Relaxed structures: Rh(111) on K-ended KMgF3(001) (cubic perovskite structure)

The metal film is strained to fit the substrate, and the learned potential PET-MAD placed it. DFT then relaxed the substrate's upper half and the film's two nearest planes, with the rest of the film rigid.

The substrate's slab alone (45 F, 15 K and 15 Mg atoms), relaxed in r2SCAN+rVV10:
75
Lattice="3.9621 3.9621 0 -11.8864 7.9243 0 0 0 30.5561" pbc="T T F"
F 0 1.981 5.5
F -5.943 3.962 5.5
F -1.981 3.962 5.5
F 1.981 3.962 5.5
F -7.924 5.943 5.5
F -3.962 5.943 5.5
F 0 5.943 5.5
F -9.905 7.924 5.5
F -5.943 7.924 5.5
F -7.924 9.905 5.5
Mg -1.981 1.981 5.614
Mg 1.981 1.981 5.614
Mg -5.943 5.943 5.614
Mg -1.981 5.943 5.614
Mg -5.943 9.905 5.614
K 0 0 7.5
F -1.981 1.981 7.549
F 1.981 1.981 7.549
K -3.962 3.962 7.5
K 0 3.962 7.5
F -5.943 5.943 7.549
F -1.981 5.943 7.549
K -7.924 7.924 7.5
K -3.962 7.924 7.5
F -5.943 9.905 7.549
Mg -1.981 1.981 9.528
F 0 1.981 9.528
Mg 1.981 1.981 9.528
F -5.943 3.962 9.528
F -1.981 3.962 9.528
F 1.981 3.962 9.528
F -7.924 5.943 9.528
Mg -5.943 5.943 9.528
F -3.962 5.943 9.528
Mg -1.981 5.943 9.528
F 0 5.943 9.528
F -9.905 7.924 9.528
F -5.943 7.924 9.528
F -7.924 9.905 9.528
Mg -5.943 9.905 9.528
K 0 0 11.509
F -1.981 1.981 11.509
F 1.981 1.981 11.509
K -3.962 3.962 11.509
K 0 3.962 11.509
F -5.943 5.943 11.509
F -1.981 5.943 11.509
K -7.924 7.924 11.509
K -3.962 7.924 11.509
F -5.943 9.905 11.509
Mg -1.981 1.981 13.509
F 0 1.981 13.48
Mg 1.981 1.981 13.509
F -5.943 3.962 13.48
F -1.981 3.962 13.48
F 1.981 3.962 13.48
F -7.924 5.943 13.48
Mg -5.943 5.943 13.509
F -3.962 5.943 13.48
Mg -1.981 5.943 13.509
F 0 5.943 13.48
F -9.905 7.924 13.48
F -5.943 7.924 13.48
F -7.924 9.905 13.48
Mg -5.943 9.905 13.509
K 0 0 15.407
K -3.962 3.962 15.407
K 0.001 3.962 15.407
K -7.924 7.924 15.407
K -3.962 7.924 15.407
F -1.981 1.981 15.475
F 1.981 1.981 15.475
F -5.943 5.943 15.475
F -1.981 5.943 15.475
F -5.943 9.905 15.475

The strained film alone (48 Rh atoms), relaxed in r2SCAN+rVV10:
48
Lattice="3.9621 3.9621 0 -11.8864 7.9243 0 0 0 30.5561" pbc="T T F"
Rh -1.597 1.612 17.894
Rh 0.384 3.593 17.894
Rh -2.257 4.253 17.894
Rh -4.898 4.914 17.894
Rh -7.54 5.574 17.894
Rh -0.276 6.235 17.894
Rh -2.917 6.895 17.894
Rh -5.559 7.555 17.894
Rh -8.2 8.216 17.894
Rh -10.842 8.876 17.894
Rh -6.219 10.197 17.894
Rh -8.861 10.857 17.894
Rh -0.481 0.493 20.014
Rh 1.5 2.474 20.014
Rh -1.141 3.134 20.014
Rh -3.783 3.795 20.014
Rh -6.424 4.455 20.014
Rh 0.84 5.115 20.014
Rh -1.801 5.776 20.014
Rh -4.443 6.436 20.014
Rh -7.084 7.096 20.014
Rh -9.726 7.757 20.014
Rh -5.103 9.077 20.014
Rh -7.745 9.738 20.014
Rh -0.023 2.02 22.121
Rh -2.664 2.681 22.121
Rh 1.958 4.001 22.121
Rh -0.683 4.662 22.121
Rh -3.325 5.322 22.121
Rh -5.966 5.982 22.121
Rh -8.607 6.643 22.121
Rh -1.343 7.303 22.121
Rh -3.985 7.963 22.121
Rh -6.626 8.624 22.121
Rh -9.268 9.284 22.121
Rh -7.287 11.265 22.121
Rh -1.564 1.58 24.308
Rh 0.417 3.561 24.308
Rh -2.224 4.221 24.308
Rh -4.865 4.882 24.308
Rh -7.507 5.542 24.308
Rh -0.243 6.202 24.308
Rh -2.884 6.863 24.308
Rh -5.526 7.523 24.308
Rh -8.167 8.183 24.308
Rh -10.809 8.844 24.308
Rh -6.186 10.165 24.308
Rh -8.828 10.825 24.308
